Relaxed structures: bilayer TaRuTe4

The layers stand free in vacuum.

One layer alone (2 Ru, 2 Ta and 8 Te atoms), relaxed in r2SCAN+rVV10:
12
Lattice="3.6851 0 0 0 12.4366 0 0 0 25.92" pbc="T T F"
Te 0 4.099 14.33
Te 0 10.047 14.471
Te 1.843 0.871 14.882
Te 1.843 7.158 14.992
Ta 1.843 3.46 16.258
Ru 1.843 9.534 16.3
Ru 0 5.752 16.443
Ta 0 11.826 16.485
Te 0 8.128 17.753
Te 0 1.978 17.861
Te 1.843 5.239 18.272
Te 1.843 11.188 18.413
